Relaxed structures from a DFT study of interstitial O in amorphous In-Ga-Zn oxide (In:Ga:Zn = 3:2:1)

They can include metastable forms and reference structures, such as a clean host or a free molecule. Learned potentials proposed many of the starting structures, and made any amorphous part.

A periodic cell (Ga24In36O103Zn12), relaxed in r2SCAN:
175
Lattice="13.0706 0 0 0 13.0706 0 0 0 13.0706" pbc="T T T"
In 2.142 12.721 -0.001
O 7.003 12.309 0.147
Ga 10.969 2.078 0.207
O 12.101 9.232 0.245
Ga 5.466 11.288 0.392
O 10.408 12.102 0.359
Zn 8.169 2.529 0.701
O 8.758 9.238 0.684
O 10.223 3.68 0.841
In 12.285 11.321 0.759
O 6.263 1.805 0.883
O 0.564 3.191 0.945
O 3.209 1.343 1.013
O 4.495 4.043 1.093
Ga 7.83 5.87 1.073
Zn 4.568 5.979 1.145
Zn 0.605 8.251 1.103
O 3.831 11.754 1.14
In 10.501 8.063 1.245
O 5.897 9.763 1.36
Ga 0.005 5.261 1.528
O 6.435 6.921 1.471
O 7.69 4.153 1.647
O 0.942 12.203 1.619
In 2.562 3.418 1.668
O 9.601 6.121 1.662
Ga 7.135 0.124 1.825
O 11.467 1.245 1.759
In 3.779 9.521 2.04
O 12.357 7.081 2.145
O 8.501 1.296 2.295
O 1.697 5.348 2.328
O 1.67 9.322 2.292
Ga 4.082 0.389 2.384
O 8.275 11.712 2.411
In 10.061 12.808 2.414
In 5.996 3.361 2.492
O 4.067 7.396 2.475
In 7.777 9.757 2.462
Ga 10.135 4.498 2.577
O 12.017 4.423 2.803
O 11.543 11.253 2.802
In 12.726 2.393 2.948
O 5.709 12.655 2.897
O 9.833 8.694 3.248
O 4.64 1.995 3.289
Zn 2.573 6.678 3.443
Ga 1.261 12.364 3.407
O 5.029 4.964 3.54
O 1.666 2.875 3.564
In 5.911 6.92 3.672
O 2.928 0.001 3.794
O 7.23 8.525 3.94
Ga 11.055 9.908 3.946
Ga 12.144 6.99 4.02
O 4.238 10.069 3.999
O 0.099 0.626 4.071
O 9.796 3.566 4.109
Ga 1.136 9.442 4.066
Zn 8.805 1.911 4.186
O 7.754 5.933 4.153
O 12.478 8.801 4.327
Zn 1.097 4.487 4.503
Ga 8.914 7.345 4.489
O 9.824 0.201 4.563
O 6.993 2.757 4.578
O 10.542 6.325 4.606
O 1.083 11.116 4.734
O 2.169 8.129 4.845
In 5.397 11.6 4.773
Zn 2.274 1.551 4.874
Ga 5.457 1.791 4.93
O 0.313 6.156 5.027
Ga 4.325 4.53 5.148
O 12.409 3.454 5.245
O 2.778 5.497 5.227
O 7.342 10.956 5.343
In 11.808 12.731 5.287
Zn 7.432 4.578 5.54
O 10.779 10.82 5.479
O 3.9 2.724 5.62
Zn 3.845 8.897 5.647
O 5.347 7.547 5.7
O 5.703 0.303 5.923
In 10.688 4.572 5.872
O 8.672 8.111 6.136
In 6.79 9.052 6.098
In 9.027 11.738 6.148
Ga 1.715 6.802 6.197
O 0.414 3.411 6.279
O 5.643 4.812 6.372
O 11.526 1.317 6.65
O 4.925 10.341 6.562
O 1.733 0.968 6.678
O 8.85 4.572 6.83
O 12.66 11.957 7.03
Ga 0.175 1.8 7.225
O 8.786 0.394 7.344
O 3.179 7.692 7.275
In 1.611 11.959 7.406
In 4.76 6.309 7.522
In 3.7 2.788 7.661
O 11.24 8.269 7.706
In 6.771 0.635 7.783
O 0.838 6.685 7.778
In 11.978 10.162 7.752
O 9.747 10.663 7.942
Ga 10.391 1.114 8.044
O 11.301 4.956 7.992
O 5.696 2.359 8.095
In 9.216 8.554 8.083
O 7.158 9.128 8.224
O 3.564 4.742 8.331
Zn 12.092 6.7 8.34
O 1.13 9.938 8.277
Ga 4.843 11.024 8.255
O 3.475 12.241 8.309
In 9.209 4.947 8.87
O 6.218 12.068 8.875
O 12.84 1.957 8.988
In 1.925 7.991 8.962
O 9.912 2.562 9.089
O 2.806 2.32 9.386
O 5.543 6.842 9.352
O 1.059 12.599 9.393
O 8.97 7.059 9.55
O 4.609 9.639 9.51
O 10.777 0.052 9.618
Ga 6.138 8.562 9.603
Ga 6.322 3.01 9.706
In 11.886 3.623 9.654
O 7.375 4.489 9.724
Zn 9.857 11.262 9.769
O 11.928 10.42 9.944
O 7.233 1.424 10.032
In 2.942 0.385 10.081
O 12.705 7.472 10.195
In 2.948 4.282 10.299
In 0.95 10.727 10.379
O 2.484 6.397 10.519
In 12.699 0.451 10.599
In 9.225 1.184 10.611
O 10.462 4.736 10.595
O 0.641 4.141 10.711
O 2.26 9.03 10.78
O 8.497 12.199 10.907
In 6.39 12.678 10.926
O 5.161 3.771 10.972
In 6.225 5.731 11.021
O 9.47 9.584 11.006
In 11.488 8.829 11.215
Ga 3.859 10.13 11.214
O 4.662 0.768 11.312
Ga 8.696 7.78 11.271
O 6.866 8.213 11.309
O 2.778 11.627 11.325
In 0.515 6.112 11.458
O 1.487 1.122 11.672
O 5.505 10.9 11.673
O 12.068 2.163 11.793
Ga 3.062 7.502 11.985
O 0.129 11.875 12.033
Ga 0.894 2.844 12.163
O 2.687 3.538 12.29
O 8.032 5.929 12.272
O 4.713 6.558 12.331
O 10.279 7.379 12.254
O 9.322 1.657 12.546
In 10.261 5.263 12.514
In 4.584 2.412 12.628
In 8.827 11.039 12.648
O 3.901 9.023 12.805
O 12.316 5.482 12.959
O 1.582 7.106 13.008
Zn 5.872 8.252 13.054

A periodic cell (Ga24In36O103Zn12), relaxed in HSE06:
175
Lattice="13.0706 0 0 0 13.0706 0 0 0 13.0706" pbc="T T T"
Ga 10.949 2.084 0.195
O 12.086 9.234 0.247
O 7.013 12.279 0.184
Ga 5.461 11.282 0.391
O 10.376 12.097 0.363
Zn 8.127 2.496 0.688
O 8.766 9.254 0.697
In 12.261 11.333 0.726
O 10.225 3.692 0.835
O 6.228 1.789 0.885
O 0.601 3.135 0.943
O 3.204 1.344 1.006
O 4.459 4.04 1.101
Ga 7.83 5.859 1.055
Zn 4.572 5.979 1.146
Zn 0.598 8.267 1.092
O 3.841 11.765 1.143
In 10.488 8.061 1.248
O 5.888 9.758 1.357
O 6.44 6.911 1.47
O 7.641 4.141 1.592
Ga 0.007 5.29 1.552
O 0.932 12.188 1.575
O 11.435 1.246 1.741
In 2.557 3.407 1.695
O 9.595 6.11 1.666
Ga 7.133 0.092 1.855
O 12.348 7.076 2.148
In 3.796 9.51 2.06
O 8.489 1.279 2.284
O 1.71 5.347 2.294
O 1.7 9.291 2.288
Ga 4.076 0.394 2.379
In 7.768 9.755 2.448
In 10.053 12.799 2.422
In 5.974 3.358 2.475
O 4.079 7.393 2.497
O 8.264 11.704 2.485
Ga 10.162 4.49 2.569
O 12.04 4.386 2.797
O 11.524 11.237 2.751
In 12.752 2.362 2.871
O 5.698 12.683 2.935
O 9.847 8.676 3.245
O 4.618 2.011 3.29
Zn 2.567 6.665 3.446
Ga 1.238 12.369 3.365
O 5.053 4.968 3.545
O 1.64 2.881 3.585
In 5.927 6.928 3.671
O 2.89 0.024 3.756
O 7.235 8.54 3.934
Ga 11.057 9.917 3.92
O 0.051 0.61 4.012
Ga 12.137 7.01 4.028
O 4.268 10.086 3.997
O 9.78 3.598 4.106
Ga 1.143 9.44 4.051
Zn 8.812 1.927 4.162
O 7.749 5.952 4.181
O 12.481 8.814 4.303
Ga 8.92 7.352 4.492
O 9.84 0.222 4.558
O 6.982 2.759 4.567
Zn 1.052 4.463 4.555
O 10.552 6.337 4.632
O 1.076 11.118 4.676
In 5.422 11.599 4.786
Zn 2.275 1.541 4.882
Ga 5.454 1.79 4.914
O 2.183 8.148 4.852
O 0.348 6.19 4.982
Ga 4.317 4.532 5.132
O 2.771 5.489 5.226
O 12.386 3.49 5.337
In 11.819 12.736 5.292
O 10.76 10.848 5.427
O 7.339 10.966 5.398
O 3.909 2.726 5.639
Zn 7.415 4.577 5.552
Zn 3.864 8.906 5.638
O 5.37 7.556 5.705
O 5.703 0.314 5.921
In 10.653 4.588 5.887
O 8.672 8.122 6.131
In 6.801 9.057 6.104
In 9.044 11.736 6.141
Ga 1.728 6.818 6.187
O 0.363 3.452 6.356
O 5.605 4.81 6.387
O 1.645 0.916 6.625
O 4.927 10.349 6.566
O 11.539 1.272 6.682
O 8.837 4.589 6.851
O 12.661 11.879 6.992
Ga 0.171 1.811 7.246
O 3.193 7.687 7.279
O 8.789 0.368 7.351
In 1.586 11.967 7.421
In 4.784 6.339 7.529
In 3.85 2.893 7.677
O 11.243 8.261 7.7
In 6.782 0.624 7.765
O 0.839 6.731 7.76
In 11.996 10.132 7.786
O 9.767 10.649 7.934
O 11.278 4.963 8.022
Ga 10.389 1.09 8.06
O 5.797 2.382 8.107
In 9.227 8.55 8.067
O 7.176 9.124 8.221
O 1.141 9.939 8.297
Ga 4.825 11.035 8.253
O 3.447 12.233 8.312
O 3.601 4.793 8.378
Zn 12.1 6.699 8.356
In 9.21 4.968 8.888
O 6.187 12.098 8.869
O 12.832 1.96 9.008
In 1.943 7.996 8.954
O 9.914 2.527 9.104
O 2.85 2.327 9.313
O 5.583 6.856 9.349
O 1.048 12.604 9.395
O 8.994 7.074 9.548
O 4.63 9.655 9.517
O 10.774 0.03 9.635
Ga 6.158 8.581 9.607
Ga 6.378 3.003 9.749
In 11.868 3.616 9.66
O 7.393 4.501 9.745
Zn 9.85 11.24 9.766
O 11.95 10.378 9.956
In 2.933 0.407 10.061
O 7.244 1.41 10.074
O 12.674 7.434 10.226
In 2.924 4.27 10.291
In 0.956 10.732 10.378
O 2.474 6.394 10.521
In 12.696 0.45 10.603
In 9.228 1.151 10.617
O 10.443 4.699 10.616
O 0.628 4.135 10.716
O 2.27 9.031 10.762
O 8.474 12.179 10.907
In 6.373 12.682 10.917
O 5.192 3.76 10.986
In 6.213 5.726 11.017
O 9.49 9.576 11.025
In 11.489 8.81 11.229
Ga 3.857 10.139 11.211
O 4.649 0.775 11.294
Ga 8.697 7.77 11.271
O 6.882 8.254 11.309
O 2.767 11.63 11.322
In 0.524 6.101 11.468
O 1.498 1.112 11.655
O 5.491 10.929 11.674
O 12.078 2.143 11.807
Ga 3.059 7.51 11.974
O 0.106 11.877 12.009
Ga 0.901 2.827 12.159
O 2.694 3.52 12.249
O 8.021 5.958 12.258
O 4.713 6.562 12.326
O 10.275 7.372 12.273
O 9.313 1.686 12.525
In 10.284 5.267 12.518
In 4.569 2.408 12.624
In 8.824 11.028 12.635
O 3.908 9.025 12.788
O 12.339 5.458 12.97
O 1.573 7.128 12.988
Zn 5.87 8.243 13.044
In 2.151 12.724 13.059

A periodic cell (Ga24In36O103Zn12, charge -1, net moment 1 μB), relaxed in r2SCAN:
175
Lattice="13.0706 0 0 0 13.0706 0 0 0 13.0706" pbc="T T T"
O 7.013 12.3 0.147
Ga 10.986 2.083 0.227
O 12.1 9.223 0.227
O 10.422 12.145 0.349
Ga 5.475 11.277 0.396
Zn 8.176 2.517 0.699
O 8.791 9.26 0.701
In 12.283 11.306 0.73
O 10.241 3.7 0.835
O 6.272 1.792 0.889
O 3.198 1.348 1.04
O 0.557 3.207 0.983
O 4.492 4.024 1.129
Ga 7.822 5.855 1.061
Zn 4.516 5.965 1.146
Zn 0.609 8.247 1.114
O 3.837 11.756 1.128
In 10.514 8.059 1.253
O 5.903 9.751 1.365
Ga 0.045 5.214 1.511
O 6.423 6.901 1.463
O 0.94 12.166 1.594
O 7.701 4.14 1.651
O 9.589 6.127 1.657
Ga 7.155 0.11 1.825
O 11.46 1.312 1.816
In 2.551 3.41 1.756
O 1.784 5.399 2.145
O 12.37 7.083 2.134
In 3.783 9.491 2.052
O 8.512 1.287 2.293
O 1.672 9.329 2.293
Ga 4.092 0.354 2.376
O 8.306 11.709 2.396
In 10.102 12.809 2.428
In 6.005 3.339 2.499
O 4.053 7.37 2.509
In 7.797 9.757 2.476
Ga 10.144 4.511 2.564
O 12.021 4.497 2.83
O 11.52 11.173 2.756
O 5.723 12.607 2.873
In 12.677 2.476 3.109
O 4.675 1.942 3.301
O 9.839 8.653 3.274
Ga 1.224 12.358 3.385
Zn 2.543 6.567 3.462
O 5.055 4.949 3.553
O 1.651 2.955 3.676
In 5.923 6.909 3.664
O 2.905 13.047 3.759
O 7.228 8.518 3.939
O 0.027 0.589 3.997
Ga 12.188 6.895 4.001
Ga 11.077 9.866 3.963
O 4.248 10.076 3.998
O 9.855 3.518 4.08
O 7.785 5.921 4.133
Ga 1.123 9.424 4.062
Zn 8.818 1.888 4.187
O 12.487 8.728 4.348
Ga 8.955 7.313 4.499
O 9.826 0.186 4.571
O 7.023 2.758 4.578
O 10.582 6.275 4.635
O 1.01 11.107 4.713
Zn 2.351 1.534 4.839
O 2.186 8.123 4.831
In 5.449 11.584 4.764
Ga 5.492 1.788 4.959
O 0.392 6.076 4.998
Zn 1.124 4.276 5.168
Ga 4.384 4.517 5.173
O 2.814 5.473 5.262
O 7.392 10.931 5.325
In 11.83 12.733 5.323
O 12.506 3.274 5.383
Zn 7.479 4.577 5.534
O 10.78 10.811 5.47
O 3.965 2.718 5.617
Zn 3.867 8.906 5.63
O 5.359 7.552 5.697
In 10.762 4.479 5.85
O 5.789 0.279 5.9
In 6.812 9.046 6.093
Ga 1.756 6.842 6.191
O 8.661 8.046 6.151
In 9.041 11.765 6.174
O 5.708 4.854 6.371
O 1.563 0.9 6.512
O 11.507 1.372 6.588
O 4.948 10.35 6.554
O 8.912 4.505 6.8
O 1.425 3.526 6.94
Ga 0.186 2.104 7.036
O 12.562 11.962 7.101
O 3.208 7.7 7.275
O 8.812 0.409 7.396
In 1.534 12.037 7.405
In 4.819 6.334 7.54
In 3.417 2.9 7.621
O 0.826 6.775 7.737
O 11.224 8.246 7.703
In 6.769 0.692 7.796
In 11.964 10.132 7.755
O 9.734 10.646 7.949
O 11.346 4.929 7.968
Ga 10.479 1.155 8.066
O 5.509 2.311 8.092
In 9.208 8.536 8.09
O 7.164 9.137 8.222
Ga 4.818 11.068 8.233
Zn 12.09 6.684 8.334
O 1.124 9.972 8.267
O 3.437 12.27 8.283
O 3.743 4.776 8.456
O 12.711 1.956 8.841
In 9.206 4.888 8.852
In 1.94 8.027 8.949
O 6.196 12.1 8.864
O 9.894 2.587 9.096
O 5.556 6.899 9.379
O 1.062 12.64 9.406
O 2.796 2.354 9.457
O 4.61 9.681 9.499
O 10.772 0.075 9.645
Ga 6.207 3.031 9.633
O 7.315 4.489 9.634
O 8.957 7.038 9.551
Ga 6.146 8.617 9.622
In 11.917 3.634 9.667
Zn 9.859 11.284 9.763
O 11.925 10.412 9.942
O 7.191 1.463 9.998
In 2.961 0.411 10.077
O 12.686 7.464 10.179
In 2.983 4.306 10.354
In 0.942 10.756 10.367
O 2.477 6.423 10.505
In 12.702 0.503 10.575
In 9.186 1.211 10.59
O 10.474 4.76 10.573
O 0.653 4.146 10.728
O 2.266 9.062 10.762
O 8.485 12.219 10.903
In 6.379 12.696 10.916
O 5.175 3.778 11.018
In 6.227 5.726 11.001
O 9.47 9.595 11.006
In 11.485 8.825 11.212
Ga 3.858 10.155 11.208
O 4.656 0.77 11.348
Ga 8.695 7.785 11.261
O 6.877 8.254 11.327
O 2.777 11.65 11.317
In 0.515 6.127 11.451
O 1.482 1.143 11.688
O 5.506 10.913 11.67
O 12.08 2.19 11.801
Ga 3.065 7.524 11.966
O 0.119 11.894 12.012
Ga 0.908 2.863 12.201
O 2.69 3.56 12.326
O 8.02 5.915 12.258
O 4.701 6.554 12.331
O 10.266 7.38 12.254
O 9.339 1.69 12.528
In 10.272 5.267 12.5
In 4.574 2.42 12.659
In 8.84 11.061 12.655
O 3.91 9.034 12.795
O 12.323 5.491 12.955
O 1.564 7.173 12.957
Zn 5.869 8.237 13.059
In 2.138 12.733 13.067

A periodic cell (Ga24In36O103Zn12, charge -1, net moment 1 μB), relaxed in HSE06:
175
Lattice="13.0706 0 0 0 13.0706 0 0 0 13.0706" pbc="T T T"
Ga 10.946 2.066 0.181
O 12.084 9.226 0.243
O 7.023 12.266 0.185
Ga 5.463 11.279 0.396
O 10.369 12.113 0.353
Zn 8.136 2.488 0.682
O 8.792 9.267 0.715
In 12.25 11.33 0.699
O 10.245 3.679 0.84
O 6.243 1.782 0.88
O 3.207 1.353 1.023
O 0.607 3.119 0.966
O 4.483 4.029 1.12
Ga 7.833 5.847 1.057
Zn 0.606 8.272 1.109
O 3.84 11.773 1.129
Zn 4.548 5.974 1.163
In 10.5 8.057 1.261
O 5.891 9.75 1.357
O 6.447 6.905 1.473
O 7.664 4.13 1.601
Ga 0.04 5.284 1.57
O 0.92 12.177 1.552
O 11.441 1.252 1.736
In 2.567 3.421 1.733
O 9.61 6.094 1.656
Ga 7.152 0.081 1.853
O 1.791 5.39 2.141
In 3.805 9.475 2.074
O 12.369 7.073 2.159
O 8.501 1.274 2.279
O 1.705 9.307 2.295
Ga 4.091 0.374 2.372
In 10.076 12.79 2.431
In 5.995 3.339 2.481
O 4.073 7.369 2.533
In 7.773 9.754 2.455
O 8.281 11.7 2.487
Ga 10.186 4.474 2.571
O 11.512 11.185 2.719
O 12.06 4.399 2.824
In 12.774 2.387 2.873
O 5.71 12.635 2.9
O 4.665 1.968 3.296
O 9.874 8.635 3.271
Ga 1.216 12.369 3.341
Zn 2.549 6.572 3.483
O 1.639 2.942 3.638
O 5.104 4.955 3.553
O 2.876 0.013 3.724
In 5.954 6.919 3.679
O 7.245 8.54 3.938
Ga 11.079 9.894 3.937
O 0.019 0.604 3.965
Ga 12.199 6.961 4.043
O 4.287 10.094 3.99
O 9.842 3.564 4.115
Ga 1.151 9.441 4.06
Zn 8.83 1.911 4.17
O 7.809 5.948 4.152
O 12.5 8.78 4.331
Ga 8.984 7.325 4.511
O 9.839 0.213 4.553
O 7.015 2.757 4.573
O 10.623 6.298 4.686
O 1.028 11.128 4.653
Zn 2.31 1.535 4.838
In 5.464 11.59 4.776
Ga 5.478 1.803 4.946
O 0.478 6.143 4.912
O 2.212 8.179 4.87
Zn 1.114 4.298 5.053
Ga 4.403 4.54 5.165
O 2.87 5.524 5.257
In 11.834 12.744 5.309
O 10.752 10.855 5.416
O 7.373 10.951 5.393
Zn 7.492 4.579 5.535
O 3.95 2.744 5.612
O 12.516 3.345 5.607
Zn 3.897 8.912 5.632
O 5.392 7.565 5.705
O 5.748 0.297 5.894
In 10.75 4.513 5.904
O 8.683 8.08 6.146
In 6.829 9.051 6.102
Ga 1.788 6.848 6.188
In 9.05 11.766 6.167
O 5.715 4.864 6.376
O 1.553 0.952 6.544
O 11.51 1.273 6.646
O 4.939 10.361 6.561
O 8.91 4.537 6.832
O 1.335 3.605 6.94
O 12.63 11.857 7.006
Ga 0.141 2.115 7.078
O 3.24 7.681 7.303
O 8.768 0.389 7.386
In 1.536 12.07 7.427
In 4.825 6.319 7.549
In 3.432 2.891 7.603
O 0.826 6.839 7.718
O 11.235 8.251 7.716
In 6.735 0.681 7.778
In 12.005 10.109 7.796
O 9.764 10.641 7.939
O 11.311 4.957 8.048
Ga 10.424 1.123 8.064
O 5.515 2.316 8.086
In 9.226 8.536 8.083
O 7.182 9.115 8.224
Ga 4.798 11.062 8.236
O 1.148 9.971 8.315
O 3.421 12.268 8.297
O 3.705 4.764 8.43
Zn 12.109 6.695 8.37
O 12.715 1.978 8.884
In 9.198 4.899 8.885
In 1.97 8.033 8.944
O 6.166 12.109 8.855
O 9.871 2.557 9.089
O 2.784 2.345 9.415
O 5.573 6.884 9.381
O 1.044 12.637 9.41
O 4.626 9.682 9.511
O 10.749 0.059 9.649
Ga 6.212 3.024 9.63
O 7.311 4.484 9.648
O 8.982 7.044 9.553
Ga 6.155 8.606 9.618
In 11.885 3.629 9.695
Zn 9.847 11.266 9.758
O 7.174 1.45 9.992
O 11.94 10.375 9.957
In 2.939 0.417 10.079
O 12.65 7.419 10.236
In 2.965 4.29 10.328
In 0.946 10.753 10.375
O 2.475 6.407 10.515
In 12.683 0.496 10.564
In 9.158 1.192 10.572
O 10.412 4.673 10.635
O 0.633 4.142 10.744
O 2.276 9.047 10.761
O 8.45 12.205 10.895
In 6.355 12.693 10.893
O 5.169 3.771 11.004
In 6.215 5.709 11.008
O 9.481 9.582 11.024
In 11.48 8.81 11.232
Ga 3.855 10.152 11.211
O 4.643 0.774 11.325
Ga 8.691 7.759 11.266
O 6.89 8.285 11.319
O 2.761 11.641 11.321
In 0.532 6.11 11.478
O 1.486 1.119 11.675
O 5.486 10.942 11.673
O 12.081 2.164 11.795
Ga 3.067 7.522 11.966
O 0.083 11.894 11.987
Ga 0.917 2.836 12.181
O 2.696 3.539 12.287
O 8.004 5.946 12.252
O 4.71 6.557 12.335
O 10.262 7.369 12.278
O 9.307 1.705 12.489
In 10.304 5.265 12.533
In 4.57 2.415 12.646
In 8.819 11.037 12.627
O 3.918 9.031 12.787
O 12.352 5.459 12.989
O 1.563 7.185 12.957
Zn 5.872 8.23 13.046
In 2.152 12.736 13.063

A periodic cell (Ga24In36O103Zn12, charge -1, net moment 1 μB), relaxed in r2SCAN:
175
Lattice="13.0706 0 0 0 13.0706 0 0 0 13.0706" pbc="T T T"
In 2.145 12.717 0.007
Ga 10.949 2.064 0.203
O 12.1 9.218 0.243
O 7.038 12.283 0.165
Ga 5.48 11.285 0.392
O 10.412 12.122 0.358
Zn 8.151 2.513 0.669
O 8.789 9.263 0.698
O 10.216 3.682 0.824
In 12.284 11.305 0.752
O 6.265 1.78 0.886
O 3.202 1.337 1.032
O 0.565 3.17 0.991
O 4.493 4.026 1.113
Ga 7.811 5.875 1.051
Zn 0.613 8.257 1.136
O 3.841 11.748 1.133
Zn 4.524 5.969 1.156
In 10.512 8.066 1.26
O 5.899 9.757 1.361
O 6.419 6.923 1.464
O 7.671 4.15 1.597
Ga 0.028 5.252 1.556
O 9.587 6.129 1.639
O 0.946 12.169 1.615
In 2.564 3.412 1.749
Ga 7.161 0.108 1.835
O 11.45 1.269 1.772
In 3.781 9.5 2.057
O 1.773 5.389 2.158
O 12.375 7.079 2.169
O 8.521 1.294 2.277
O 1.667 9.35 2.311
Ga 4.094 0.36 2.377
In 10.098 12.802 2.44
In 6.003 3.344 2.493
Ga 10.098 4.498 2.547
O 4.039 7.377 2.507
In 7.791 9.771 2.462
O 8.301 11.724 2.471
O 11.978 4.447 2.815
O 11.533 11.191 2.769
O 5.723 12.616 2.877
In 12.743 2.407 2.961
O 4.66 1.955 3.285
O 9.841 8.684 3.271
Ga 1.258 12.332 3.41
O 5.057 4.963 3.536
Zn 2.552 6.546 3.486
O 1.658 2.92 3.653
In 5.908 6.939 3.667
O 2.932 13.035 3.775
O 7.218 8.554 3.941
O 0.079 0.587 4.004
Ga 12.191 6.927 4.049
Ga 11.079 9.892 3.977
O 4.253 10.07 4.004
O 9.624 3.657 4.081
O 7.765 5.968 4.125
Ga 1.138 9.421 4.09
Zn 8.806 1.917 4.163
O 12.488 8.756 4.37
Ga 8.938 7.354 4.491
O 9.871 0.254 4.584
O 6.991 2.758 4.559
O 10.569 6.333 4.654
O 2.184 8.113 4.848
O 1.06 11.098 4.764
In 5.443 11.59 4.767
Zn 2.337 1.525 4.861
Ga 5.466 1.788 4.948
O 12.239 3.366 5.004
O 0.385 6.063 5.01
Zn 1.06 4.215 5.124
Ga 4.38 4.524 5.156
O 2.838 5.495 5.264
In 11.853 12.817 5.349
O 7.39 10.963 5.357
Zn 7.463 4.582 5.485
O 10.806 10.862 5.474
O 3.953 2.724 5.604
Zn 3.861 8.898 5.645
O 5.366 7.564 5.706
In 10.647 4.533 5.837
O 5.79 0.289 5.896
O 8.673 8.095 6.143
In 6.81 9.067 6.1
Ga 1.757 6.8 6.196
In 9.054 11.783 6.173
O 5.701 4.85 6.361
O 1.676 0.781 6.561
O 11.684 1.528 6.616
O 4.949 10.349 6.555
O 8.841 4.543 6.829
O 1.379 3.405 6.872
O 12.556 12.018 7.127
Ga 0.386 1.925 7.287
O 3.205 7.696 7.288
O 8.872 0.459 7.362
In 1.568 11.919 7.399
In 4.817 6.328 7.533
In 3.408 2.928 7.603
O 11.228 8.262 7.713
In 11.943 10.164 7.742
In 6.796 0.713 7.772
O 0.836 6.716 7.752
O 9.731 10.656 7.944
Ga 10.545 1.187 8.036
O 11.322 4.934 7.953
O 5.508 2.314 8.081
In 9.208 8.542 8.094
O 7.168 9.141 8.229
O 1.096 9.937 8.242
Ga 4.861 11.056 8.241
Zn 12.09 6.688 8.319
O 3.447 12.202 8.335
O 3.725 4.785 8.461
O 6.242 12.106 8.835
In 9.196 4.909 8.869
O 12.765 1.919 8.99
In 1.93 7.99 8.954
O 9.939 2.602 9.076
O 2.778 2.337 9.433
O 5.572 6.883 9.374
O 1.059 12.608 9.398
O 4.636 9.673 9.507
O 10.782 0.077 9.612
Ga 6.199 3.026 9.626
O 8.956 7.043 9.554
Ga 6.159 8.599 9.626
In 11.916 3.649 9.656
O 7.323 4.47 9.669
Zn 9.864 11.29 9.756
O 11.926 10.417 9.942
O 7.207 1.464 9.965
In 2.955 0.396 10.068
O 12.691 7.457 10.186
In 2.968 4.286 10.352
In 0.949 10.736 10.367
In 9.2 1.215 10.549
O 2.471 6.409 10.525
In 12.701 0.452 10.62
O 10.477 4.765 10.582
O 0.639 4.144 10.74
O 2.272 9.056 10.743
O 8.493 12.225 10.889
In 6.389 12.7 10.891
O 5.161 3.767 11.012
In 6.214 5.713 11.007
O 9.473 9.591 10.999
In 11.488 8.825 11.211
Ga 3.868 10.156 11.199
O 4.667 0.771 11.324
Ga 8.692 7.775 11.272
O 6.881 8.269 11.332
O 2.775 11.639 11.328
In 0.51 6.122 11.473
O 1.483 1.119 11.695
O 5.51 10.933 11.666
O 12.075 2.168 11.815
Ga 3.064 7.522 11.971
O 0.121 11.864 12.028
Ga 0.896 2.839 12.2
O 8.02 5.941 12.248
O 2.676 3.542 12.326
O 4.702 6.553 12.335
O 10.276 7.383 12.258
O 9.311 1.681 12.495
In 10.275 5.27 12.511
In 8.843 11.051 12.628
In 4.569 2.408 12.653
O 3.911 9.036 12.784
O 12.325 5.479 12.985
O 1.56 7.188 12.968
Zn 5.864 8.244 13.053
